Relaxed structures: amorphous SiO2/HfO2 with an oxide layer of 50% Lu and 50% Th

Each slab has the added oxide between SiO2 below and HfO2 above. Learned potentials melted, quenched and relaxed it. DFT then relaxed only its middle, for up to 12 steps.

A slab (Hf24Lu4O110Si24Th4), relaxed in r2SCAN:
166
Lattice="10.5 0 0 0 10.5 0 0 0 29" pbc="T T F"
O 4.976 3.59 5.311
O 7.311 4.863 5.363
O 5.118 6.359 5.372
O 6.064 8.851 5.424
O 5.819 0.955 5.513
O 8.28 0.032 5.644
O 8.697 2.614 5.617
O 0.345 1.408 5.69
O 3.318 1.573 5.79
Si 5.746 4.946 5.828
O 3.46 8.271 6.027
Si 6.719 10.214 6.048
Si 4.845 2.131 6.063
O 9.864 5.05 6.121
Si 5.002 7.804 6.101
Si 9.296 1.217 6.194
Si 8.514 4.124 6.175
Si 1.825 1.175 6.368
O 1.703 10.051 6.373
O 1.164 7.209 6.579
Si 2.095 8.552 6.853
Si 0.31 5.913 7.152
O 5.679 4.941 7.46
O 5.481 2.404 7.573
O 1.847 2.175 7.656
O 7.958 3.794 7.672
O 5.318 7.782 7.701
O 6.62 9.999 7.686
O 9.252 0.925 7.823
O 1.253 4.799 7.885
Si 6.4 3.652 8.144
O 9.771 6.56 8.178
O 2.117 8.838 8.452
Si 1.799 3.466 8.634
Si 5.643 9.071 8.635
Si 8.341 10.439 8.746
O 8.858 8.914 8.852
O 4.357 10.012 8.953
O 3.212 3.79 9.369
Si 9.559 7.526 9.487
O 6.506 3.589 9.7
Si 2.894 9.593 9.661
O 7.511 0.691 9.806
O 0.735 3.189 9.835
O 6.198 8.474 9.99
O 2.398 0.455 10.284
O 0.424 7.706 10.381
O 8.448 6.913 10.469
Si 3.405 4.668 10.789
O 4.914 5.247 10.751
O 2.315 5.86 10.833
O 2.934 8.436 10.832
Si 10.412 3.431 11.226
Si 6.098 4.201 11.155
Si 1.784 7.338 11.248
Lu 3.894 1.548 11.315
O 9.939 4.999 11.302
O 9.198 2.426 11.398
Si 6.286 9.047 11.507
Si 8.638 5.864 11.705
O 5.334 10.372 11.697
O 7.374 4.897 11.776
O 7.805 9.502 11.799
Lu 7.6 1.274 11.871
O 5.814 2.741 11.856
O 3.397 3.553 11.942
O 0.927 3.313 12.479
O 5.88 8.142 12.792
O 1.58 7.389 12.864
O 8.73 6.616 13.135
O 3.881 1.263 13.377
O 5.264 4.948 13.439
O 8.489 0.426 13.808
Lu 7.853 8.667 13.831
Lu 4.465 9.763 13.773
Hf 4.649 3.134 13.93
Si 1.094 3.175 14.062
O 6.49 2.184 14.302
Si 2.163 7.954 14.316
O 3.778 7.723 14.429
O 2.037 9.582 14.372
O 0.614 1.707 14.5
O 2.628 3.407 14.594
Si 7.306 0.934 14.841
O 9.732 8.492 14.784
O 6.305 10.121 14.848
O 0.318 4.318 14.932
Th 5.44 6.122 15.206
Th 9.556 6.104 15.323
Th 10.464 10.405 15.394
O 7.708 4.642 15.619
O 1.47 7.251 15.602
O 7.369 7.41 15.665
O 4.736 4.031 15.831
O 8.236 1.088 16.169
Th 2.594 3.984 16.889
O 3.646 6.132 17.126
O 0.992 1.995 17.443
O 3.659 1.962 17.415
Hf 7.379 4.158 17.501
O 8.812 5.992 17.535
O 3.438 9.294 17.521
O 8.76 9.268 17.5
O 0.93 9.441 17.48
O 0.989 5.77 17.56
O 6.213 5.89 17.58
O 6.48 2.285 17.678
Hf 2.224 7.538 17.669
O 6.216 9.29 17.68
Hf 7.45 0.42 17.938
Hf 7.525 7.625 17.891
Hf 2.404 0.496 18.035
O 9.049 3.74 18.561
O 3.759 4.067 18.914
O 9.054 0.704 19.091
Hf 4.944 2.324 19.053
Hf 10.37 2.335 19.101
Hf 4.814 5.799 19.074
Hf 10.192 5.759 19.058
Hf 4.798 9.223 19.128
Hf 10.108 9.283 19.081
O 3.642 7.486 19.28
O 0.984 7.576 19.416
O 8.969 7.586 19.383
O 3.758 0.525 19.483
O 6.23 4.108 19.516
O 1.048 0.509 19.598
O 6.238 0.552 19.584
O 0.901 4.044 19.6
O 6.208 7.54 19.55
O 5.073 2.302 21.216
O 10.324 2.298 21.215
O 5.076 5.795 21.211
O 10.323 5.8 21.211
O 5.073 9.311 21.208
O 10.322 9.31 21.207
O 2.349 2.3 21.414
O 7.599 2.297 21.405
O 2.346 5.797 21.408
O 7.597 5.793 21.412
O 2.346 9.301 21.404
O 7.595 9.296 21.408
Hf 6.48 0.547 21.697
Hf 1.23 0.55 21.699
Hf 1.232 4.046 21.703
Hf 6.48 4.043 21.702
Hf 1.233 7.55 21.695
Hf 6.486 7.545 21.698
Hf 3.817 2.298 22.802
Hf 9.064 2.294 22.797
Hf 3.818 5.797 22.794
Hf 9.068 5.794 22.796
Hf 3.817 9.302 22.792
Hf 9.069 9.299 22.794
O 2.664 0.547 23.226
O 7.913 0.547 23.223
O 10.355 0.546 23.172
O 5.106 0.55 23.17
O 5.108 4.049 23.174
O 7.916 4.042 23.227
O 10.356 4.049 23.171
O 2.668 4.051 23.229
O 2.671 7.55 23.217
O 7.921 7.545 23.223
O 5.11 7.551 23.164
O 10.36 7.551 23.164

A slab (Hf24Lu4O110Si24Th4), relaxed in r2SCAN:
166
Lattice="10.5 0 0 0 10.5 0 0 0 31" pbc="T T F"
O 4.485 0.013 5.471
O 4.401 7.62 5.533
O 4.502 2.638 6.017
O 2.312 8.982 6.111
Si 3.951 9.093 6.07
O 3.802 5.15 6.213
Si 5.057 1.201 6.468
O 6.688 1.162 6.633
O 2.048 3.235 6.845
Si 4.222 6.594 6.814
Si 3.596 3.694 6.861
O 0.42 6.954 7.248
Si 1.615 8.083 7.32
O 8.996 0.065 7.52
O 10.227 4.294 7.47
O 4.698 9.013 7.533
O 5.656 6.439 7.556
O 8.428 6.353 7.746
O 2.917 7.122 7.729
Si 7.608 0.792 7.949
Si 0.862 3.185 7.945
O 4.47 0.941 7.985
Si 9.959 5.845 7.987
O 0.477 1.61 8.128
O 0.916 9.347 8.121
Si 10.395 0.1 8.382
O 4.059 3.789 8.409
Si 6.963 6.134 8.449
O 6.933 4.547 8.739
Si 5.059 10.08 8.681
O 8.03 2.126 8.82
O 6.671 10.283 8.848
O 1.39 3.783 9.372
O 10.248 5.828 9.593
Si 7.241 3.251 9.694
O 6.74 7.236 9.728
Si 4.282 3.084 9.842
O 5.794 2.556 10.014
O 4.692 9.255 9.985
O 10.02 10.373 9.98
O 3.299 1.844 10.215
Si 0.813 4.912 10.393
O 4.398 6.804 10.613
Si 5.506 7.947 10.56
O 2.026 5.843 10.913
O 8.053 3.579 11.005
O 4.114 4.237 10.962
Si 3.572 5.698 11.379
O 1.149 1.055 11.548
Si 10.36 0.051 11.568
Si 2.738 1.285 11.634
O 0.326 4.175 11.736
O 3.537 10.438 12.03
O 5.705 8.536 12.088
O 9.134 0.803 12.341
Lu 9.292 2.934 12.537
O 0.275 9.267 12.481
O 3.019 2.436 12.741
Si 4.686 9.631 12.862
O 3.579 5.735 12.982
Lu 1.833 4.258 13.362
O 10.158 6.904 13.351
O 5.658 0.29 13.476
Si 10.117 8.486 13.777
O 8.812 4.73 13.928
O 7.52 2.533 13.967
O 3.899 8.757 13.958
O 8.622 8.981 14.003
Lu 7.714 0.294 14.114
O 0.481 2.698 14.169
Th 4.745 2.584 14.254
O 6.071 4.641 14.312
Si 9.86 5.866 14.565
Si 7.524 4.011 14.674
Th 4.79 6.719 14.946
O 3.169 3.946 15.011
O 0.779 5.22 14.969
O 0.446 8.61 15.229
O 2.128 1.01 15.452
Si 0.866 2.032 15.605
O 9.113 6.566 15.78
O 2.842 6.827 15.804
O 10.011 1.183 16.01
O 5.125 1.603 16.033
Th 2.577 9.363 16.039
O 7.735 3.951 16.239
O 7.639 0.205 16.285
O 4.608 8.761 16.426
Hf 2.293 4.987 16.59
O 6.332 6.88 16.552
O 1.165 3.104 16.847
O 4.457 5.01 17.04
Si 9.008 0.529 17.101
Hf 10.06 7.657 17.209
Hf 7.092 5.374 17.514
O 0.943 6.256 17.578
O 9.723 9.724 17.771
Th 5.983 1.126 17.958
O 1.685 8.696 18.086
O 8.529 6.511 18.195
O 8.509 1.506 18.291
Lu 5.307 8.151 18.279
O 6.562 3.51 18.669
O 2.434 4.55 18.672
O 4.265 10.26 18.703
O 4.161 2.355 18.818
O 9.716 4.08 18.837
O 1.467 1.025 18.857
Hf 4.522 4.312 18.933
O 6.801 9.543 19.044
Hf 0.981 3.031 19.07
O 6.052 6.029 19.183
O 10.255 7.712 19.267
Hf 1.856 6.891 19.422
O 3.809 7.109 19.419
Hf 0.577 9.726 19.581
Hf 8.288 2.909 19.869
Hf 9.39 5.903 19.931
Hf 3.349 0.891 20.1
O 10.072 2.194 20.568
O 0.772 5.454 20.597
O 7.127 1.389 20.775
O 2.062 2.84 20.851
O 8.211 4.611 20.889
O 4.389 4.738 20.916
O 1.435 8.28 20.865
O 9.488 9.718 20.917
Hf 7.516 9.787 20.857
Hf 5.475 6.463 21.148
O 1.611 0.229 21.281
O 4.536 2.099 21.378
O 7.025 7.898 21.472
O 4.152 10.147 21.523
O 9.578 6.94 21.822
O 4.058 7.226 22.189
Hf 0.655 1.812 22.251
Hf 3.409 3.561 22.336
Hf 0.217 8.765 22.595
Hf 6.004 1.743 22.67
Hf 0.326 5.389 22.692
O 6.526 5.671 22.682
O 6.855 10.239 22.805
O 2.31 5.11 22.95
Hf 3.214 0.019 23.185
O 10.403 3.443 23.231
O 10.362 0.275 23.328
Hf 8.076 7.062 23.267
O 2.461 1.947 23.357
O 7.883 2.15 23.523
O 5.095 3.571 23.459
O 1.928 9.074 23.489
O 0.842 6.985 23.737
Hf 2.933 7.143 23.74
O 9.018 8.741 23.884
O 4.93 0.761 24.009
O 9.139 5.484 23.973
Hf 8.652 0.4 24.443
O 4.05 8.875 24.441
Hf 5.969 9.326 24.422
Hf 5.737 5.284 24.482
O 6.535 7.354 24.593
Hf 8.776 3.526 24.658
O 3.983 6.015 24.985
O 7.122 4.285 25.456
O 9.374 1.871 25.562
O 7.209 10.207 25.613

A slab (Hf24Lu4O110Si24Th4), relaxed in r2SCAN:
166
Lattice="10.5 0 0 0 10.5 0 0 0 29" pbc="T T F"
O 0.985 2.749 5.037
O 1.237 5.369 5.164
O 4.037 5.784 5.235
O 2.121 0.061 5.411
O 10.129 0.573 5.412
O 2.299 7.861 5.389
O 9.185 4.072 5.62
Si 1.067 1.28 5.746
Si 0.334 4.105 5.734
O 6.572 4.59 5.723
Si 2.515 6.272 5.712
O 8.583 8.67 5.716
O 7.373 2.01 5.799
O 6.233 7.219 5.783
Si 5.492 5.781 6.049
Si 7.741 3.559 6.251
Si 1.964 9.177 6.286
Si 9.562 9.841 6.325
O 6.373 9.893 6.256
Si 7.108 8.425 6.415
Si 7.122 0.737 6.814
O 0.416 9.106 6.836
O 8.574 0.166 7.341
O 1.441 1.63 7.315
O 0.587 4.054 7.335
O 2.531 6.176 7.33
O 5.068 5.57 7.609
O 2.905 9.26 7.612
O 7.752 3.458 7.906
O 3.155 3.699 7.88
O 7.347 8.009 7.975
O 6.284 1.317 8.071
Si 1.657 3.068 8.052
Si 3.575 5.255 8.164
Si 6.789 2.609 8.974
O 9.556 7.086 9.039
Si 2.929 8.688 9.122
O 1.589 7.787 9.349
Si 8.24 8.018 9.304
O 4.192 7.726 9.537
O 1.278 3.182 9.622
O 5.51 3.199 9.727
O 3.506 5.312 9.8
O 8.815 9.436 9.865
O 7.921 2.339 10.136
Si 0.309 7.139 10.051
O 3.067 9.953 10.069
O 7.321 7.368 10.438
O 0.631 0.087 10.681
O 0.519 5.645 10.668
Si 4.02 6.614 10.727
Si 0.792 4.014 10.924
O 7.751 4.85 11.134
Si 9.865 9.666 11.102
Si 2.188 0.19 11.201
Lu 3.989 3.286 11.183
O 2.797 1.641 11.373
Si 8.285 3.328 11.356
O 5.379 6.015 11.417
O 10.436 8.082 11.361
O 9.914 3.401 11.516
Si 6.996 6.225 11.504
O 2.969 6.944 11.847
O 1.971 4.139 12.017
O 9.175 10.32 12.381
O 2.289 9.875 12.594
O 7.616 2.744 12.7
O 7.443 6.785 12.948
Lu 1.351 6.198 12.986
O 4.832 2.875 13.149
Si 6.37 2.761 13.789
O 9.793 5.903 13.924
Si 8.551 6.951 14.127
O 9.143 8.426 14.372
Th 9.129 0.163 14.542
O 6.673 1.296 14.501
Hf 2.384 9.468 14.463
O 1.912 4.902 14.572
O 2.05 7.543 14.593
O 6.543 4.049 14.701
Lu 3.052 3.066 14.798
O 0.803 10.494 15.046
O 4.218 9.827 15.071
O 7.784 6.559 15.532
Hf 5.698 0.229 15.973
O 4.393 1.802 16.016
Th 10.086 4.674 16.029
Hf 2.73 6.144 16.011
O 7.668 9.887 16.036
O 3.964 4.418 16.129
Lu 5.959 5.409 16.136
O 1.272 2.871 16.214
O 4.499 7.173 16.194
O 8.686 2.962 16.387
O 0.958 6.105 16.89
Th 8.01 8.069 17.434
O 5.741 9.358 17.649
O 8.992 5.965 17.778
O 6.381 1.334 17.932
O 6.377 4.042 17.852
O 2.634 0.972 18.049
O 9.694 1.044 18.035
O 3.258 6.115 18.046
Hf 0.955 2.186 18.082
Th 4.375 2.719 18.05
O 6.232 6.688 18.087
Hf 8.082 2.639 18.247
Hf 4.467 7.797 18.248
O 2.428 8.564 18.342
O 10.154 8.591 18.265
O 10.09 3.68 18.526
O 2.272 3.593 18.852
Si 1.009 8.097 19.009
O 7.883 9.38 19.387
Hf 6.18 0.004 19.533
Hf 6.333 5.321 19.615
Hf 9.504 5.347 19.569
Hf 2.951 5.22 19.717
Hf 2.763 10.387 19.701
Hf 9.659 10.403 19.672
O 7.951 4.058 19.811
O 0.955 6.619 19.824
O 4.494 9.309 19.779
O 4.642 4.168 19.852
O 4.477 1.326 20.03
O 0.937 1.302 20.067
O 8.014 1.333 20.057
O 7.988 6.622 20.132
O 4.537 6.695 20.11
O 0.977 9.254 20.189
O 2.729 0.24 21.744
O 6.238 0.243 21.742
O 9.74 0.243 21.738
O 2.727 5.492 21.746
O 6.237 5.497 21.742
O 9.734 5.496 21.748
O 2.732 2.764 21.944
O 6.235 2.768 21.934
O 9.733 2.77 21.936
O 2.742 8.017 21.941
O 6.242 8.02 21.933
O 9.745 8.018 21.941
Hf 0.981 1.65 22.227
Hf 4.485 1.652 22.23
Hf 7.986 1.652 22.223
Hf 0.991 6.9 22.234
Hf 4.491 6.903 22.228
Hf 7.991 6.903 22.229
Hf 2.733 4.235 23.329
Hf 6.236 4.237 23.323
Hf 9.733 4.236 23.329
Hf 2.743 9.485 23.33
Hf 6.244 9.485 23.324
Hf 9.744 9.488 23.325
O 0.986 0.274 23.699
O 4.488 0.277 23.698
O 7.995 0.277 23.693
O 0.985 5.525 23.706
O 4.484 5.527 23.695
O 7.982 5.529 23.701
O 0.979 3.083 23.756
O 4.487 3.087 23.754
O 7.983 3.086 23.752
O 0.996 8.333 23.762
O 4.497 8.335 23.756
O 7.991 8.336 23.754

A slab (Hf24Lu4O110Si24Th4), relaxed in r2SCAN:
166
Lattice="10.5 0 0 0 10.5 0 0 0 29" pbc="T T F"
O 3.092 10.142 5.042
O 5.09 1.649 5.059
O 2.459 2.173 5.075
O 7.808 2.2 5.324
O 2.63 7.328 5.349
Si 3.602 1.123 5.545
O 10.441 2.784 5.639
O 6.095 4.151 5.586
O 2.141 4.635 5.733
O 9.418 0.23 5.803
Si 6.279 2.517 5.776
O 0.182 6.115 5.795
Si 3.26 8.761 5.892
Si 1.507 3.139 5.972
Si 9.194 1.832 6.101
Si 1.749 6.162 6.125
O 4.846 8.746 6.116
O 8.343 5.433 6.232
O 9.32 8.074 6.359
O 6.265 6.781 6.532
Si 6.777 5.261 6.576
Si 9.443 6.507 6.731
O 7.219 9.412 6.654
Si 8.832 9.543 6.755
Si 6.088 8.315 7.022
O 3.617 1.126 7.176
O 6.202 2.205 7.375
O 2.619 8.9 7.37
O 1.699 2.822 7.567
O 8.988 1.961 7.726
O 1.749 6.509 7.732
O 6.53 4.688 8.076
Si 3.077 2.262 8.203
O 4.138 3.494 8.303
O 9.324 9.931 8.254
O 9.465 6.393 8.362
Si 2.61 7.685 8.444
Si 5.746 3.326 8.453
O 5.972 8.357 8.655
O 3.969 6.852 8.758
Si 9.36 0.926 8.944
O 0.348 1.188 9.545
O 2.938 1.523 9.621
Si 5.198 7.399 9.696
O 1.875 8.03 9.837
Si 9.256 6.174 9.968
O 8.288 1.167 10.122
O 6.028 3.353 10.055
O 5.891 6.054 10.209
O 8.259 4.905 10.42
Si 1.576 1.512 10.537
O 0.273 5.938 10.526
O 8.643 7.453 10.698
Si 6.688 4.74 10.789
Si 1.404 6.992 11.035
O 4.775 8.323 10.958
O 1.716 3.016 11.203
O 2.686 6.1 11.505
Th 3.735 4.228 11.664
O 1.682 0.537 11.816
Si 8.424 1.119 11.764
O 5.911 4.57 12.197
O 0.828 7.947 12.213
O 8.454 10.07 12.203
O 9.684 1.94 12.267
O 7.091 1.808 12.484
Si 5.28 8.728 12.45
O 5.504 10.325 12.561
Th 8.804 7.994 12.841
O 6.502 7.877 12.979
Lu 0.936 2.412 13.174
Lu 1.692 9.539 13.303
O 9.525 5.891 13.442
O 3.917 8.58 13.442
Si 6.241 0.909 13.513
O 2.958 3.684 13.606
O 10.311 9.55 14.343
O 5.118 1.603 14.492
O 1.985 1.133 14.595
O 7.205 0.339 14.742
O 0.125 3.643 14.718
Si 10.149 5.203 14.714
Si 4.045 8.428 15.091
O 0.948 6.013 15.31
O 4.133 6.868 15.508
O 2.46 8.743 15.499
O 8.194 7.962 15.611
Th 3.26 2.848 15.691
Hf 8.86 9.945 15.729
O 5.117 9.381 15.776
O 9.039 5.066 15.934
O 9.929 1.09 16.207
Lu 1.364 0.034 16.339
Hf 5.727 0.703 16.374
Hf 2.401 6.557 16.424
O 5.283 2.891 16.796
Lu 9.814 3.096 16.794
Hf 7.909 6.47 16.841
O 3.592 0.779 16.889
O 10.264 9.126 17.082
O 1.403 2.849 17.184
O 7.555 0.129 17.286
O 3.01 4.878 17.378
O 6.128 6.71 17.661
O 7.616 4.202 18.025
O 1.654 7.461 18.041
O 1.658 0.326 18.431
O 5.554 0.777 18.496
O 8.849 6.946 18.465
Th 5.324 4.09 18.73
O 10.235 4.241 18.708
Hf 10.268 8.234 18.78
Hf 3.635 0.581 18.916
Hf 1.731 3.914 18.945
O 9.129 1.908 19.102
O 3.57 2.695 19.169
Hf 7.423 0.488 19.266
O 4.021 8.999 19.291
O 4.26 6.25 19.464
Hf 5.896 7.434 19.483
O 9.194 9.8 19.473
Hf 0.165 0.694 19.659
Hf 8.519 3.892 19.716
Hf 2.726 7.5 19.752
O 6.891 2.484 20.048
O 1.203 2.341 20.142
O 1.66 5.719 20.063
O 6.832 5.662 20.111
O 1.233 9.058 20.129
O 6.695 9.233 20.05
O 5.222 0.52 21.724
O 10.473 0.525 21.712
O 5.218 4.015 21.726
O 10.468 4.021 21.713
O 5.219 7.511 21.726
O 10.47 7.523 21.714
O 2.502 0.52 21.908
O 7.75 0.518 21.918
O 2.498 4.024 21.91
O 7.744 4.015 21.926
O 2.499 7.522 21.91
O 7.748 7.517 21.921
Hf 1.384 2.271 22.192
Hf 6.633 2.265 22.213
Hf 1.383 5.772 22.194
Hf 6.633 5.766 22.212
Hf 1.384 9.272 22.194
Hf 6.636 9.267 22.208
Hf 3.968 0.518 23.305
Hf 9.225 0.519 23.303
Hf 3.966 4.019 23.307
Hf 9.225 4.016 23.305
Hf 3.966 7.518 23.307
Hf 9.223 7.518 23.304
O 0.02 2.271 23.67
O 2.821 2.271 23.721
O 5.263 2.265 23.685
O 8.078 2.265 23.738
O 0.019 5.769 23.671
O 2.821 5.773 23.726
O 5.264 5.764 23.685
O 8.079 5.769 23.734
O 0.018 9.274 23.669
O 2.82 9.27 23.729
O 5.263 9.268 23.675
O 8.077 9.27 23.735

A slab (Hf24Lu4O110Si24Th4), relaxed in r2SCAN:
166
Lattice="10.5 0 0 0 10.5 0 0 0 29" pbc="T T F"
O 4.387 8.602 5.049
O 2.157 7.042 5.189
O 7.006 9.18 5.214
O 1.742 9.541 5.267
O 4.971 0.527 5.459
O 9.665 8.575 5.476
Si 2.89 8.423 5.624
Si 5.517 9.542 5.766
O 5.868 2.868 5.903
O 2.182 4.626 5.928
O 10.315 5.756 5.869
O 10.125 0.453 5.997
O 7.888 6.806 5.973
Si 8.16 8.385 6.048
O 8.047 4.34 6.073
Si 0.329 9.527 6.086
O 3.144 2.26 6.212
Si 1.388 6 6.166
Si 4.702 1.822 6.37
O 0.4 2.81 6.387
Si 8.85 5.644 6.537
Si 1.938 3.24 6.691
Si 7.188 3.207 6.795
Si 9.874 1.693 6.968
O 8.286 2.009 6.951
O 3.113 8.473 7.241
O 5.635 9.435 7.379
O 8.072 8.752 7.642
O 0.643 9.047 7.624
O 1.496 6.551 7.698
O 4.987 1.571 7.963
O 8.966 5.626 8.161
Si 1.843 8.073 8.165
O 1.97 3.516 8.276
O 6.578 3.609 8.265
O 10.328 1.296 8.453
Si 6.776 9.222 8.506
O 6.972 0.398 9.04
Si 6.18 1.868 9.004
Si 9.299 4.802 9.591
O 6.365 8.258 9.642
O 9.098 3.138 9.728
O 2.144 8.246 9.705
Si 1.564 3.905 9.769
O 0.388 5.007 9.816
Si 10.142 1.875 9.954
Lu 6.603 6.385 10.281
O 5.761 2.288 10.504
O 1.03 2.545 10.491
O 2.837 4.526 10.502
O 8.388 5.482 10.687
O 9.775 0.698 11.022
O 4.926 5.793 11.338
Si 2.366 8.458 11.288
Si 3.373 5.515 11.63
O 3.702 9.198 11.726
O 2.474 6.884 11.855
O 1.124 9.349 11.852
Si 5.644 2.081 12.126
O 9.197 8.761 12.055
O 6.848 7.377 12.185
Si 10.202 10.066 12.157
O 4.161 1.683 12.65
O 6.691 0.941 12.688
O 6.217 3.398 12.94
Si 8.136 7.955 12.948
O 3.439 4.8 13.093
O 0.411 6.059 13.444
O 10.104 0.352 13.6
O 8.882 4.083 13.561
Th 5.798 5.745 13.701
Th 4.423 9.75 13.749
O 8.445 6.637 13.901
O 4.356 7.331 13.999
O 7.664 9.07 14.021
Th 8.089 2.086 14.052
Si 9.591 5.463 14.072
Lu 2.303 6.258 14.327
Lu 3.553 2.798 14.451
O 2.464 9.924 14.603
O 1.815 4.195 15.12
O 4.911 1.116 15.201
O 4.853 4.245 15.217
Lu 0.893 0.443 15.527
O 10.123 2.508 15.635
Si 7.656 9.255 15.619
O 9.896 5.111 15.677
O 5.978 9.159 15.814
O 8.012 0.341 15.88
Si 0.482 3.914 15.959
O 2.388 1.847 16.059
O 6.281 6.214 16.052
O 6.927 2.629 16.192
O 2.55 6.955 16.27
O 8.575 8.207 16.41
Hf 5.984 0.77 16.815
Hf 5.801 4.398 16.916
Hf 5.866 7.665 17.45
O 0.714 3.778 17.628
O 0.608 1.067 17.752
Th 8.948 2.434 17.903
O 4.083 3.534 17.877
O 7.671 4.38 17.873
O 0.37 6.41 17.929
O 0.548 8.959 17.869
O 6.905 9.51 17.916
O 4.279 0.804 18.018
Hf 2.518 2.144 18.033
Hf 2.132 7.567 17.993
O 4.058 8.483 18.086
O 5.071 5.911 18.288
Hf 9.347 7.662 18.252
O 6.965 1.471 18.598
O 7.374 7.045 18.669
Hf 0.567 5.036 19.429
O 2.412 6.093 19.389
Hf 0.544 10.345 19.416
Hf 3.982 4.752 19.524
Hf 3.909 9.957 19.501
O 2.322 0.865 19.615
O 9.303 0.936 19.572
Hf 7.642 5.253 19.631
Hf 7.535 10.32 19.6
O 9.419 6.251 19.847
O 2.228 3.593 19.887
O 9.299 3.753 19.872
O 9.227 8.971 19.855
O 2.197 8.88 19.959
O 5.85 4.076 20.075
O 5.749 9.299 20.119
O 0.518 4.923 21.658
O 4.019 4.924 21.659
O 7.521 4.92 21.659
O 0.526 10.174 21.654
O 4.026 10.169 21.654
O 7.52 10.172 21.657
O 4.022 2.396 21.845
O 7.517 2.395 21.85
O 7.524 7.642 21.847
O 0.519 2.398 21.852
O 0.516 7.646 21.853
O 4.019 7.644 21.855
Hf 2.27 3.513 22.138
Hf 5.769 3.515 22.14
Hf 9.268 3.513 22.14
Hf 2.269 8.76 22.137
Hf 5.772 8.761 22.139
Hf 9.269 8.763 22.138
Hf 0.521 0.925 23.238
Hf 4.022 0.925 23.236
Hf 7.518 0.927 23.241
Hf 0.515 6.175 23.243
Hf 4.016 6.175 23.245
Hf 7.52 6.176 23.242
O 2.267 4.879 23.614
O 5.766 4.883 23.615
O 9.267 4.883 23.613
O 2.274 10.129 23.609
O 5.773 10.132 23.611
O 9.273 10.136 23.606
O 2.273 2.071 23.661
O 5.767 2.076 23.668
O 9.267 2.075 23.667
O 2.263 7.321 23.667
O 5.772 7.324 23.666
O 9.265 7.327 23.673
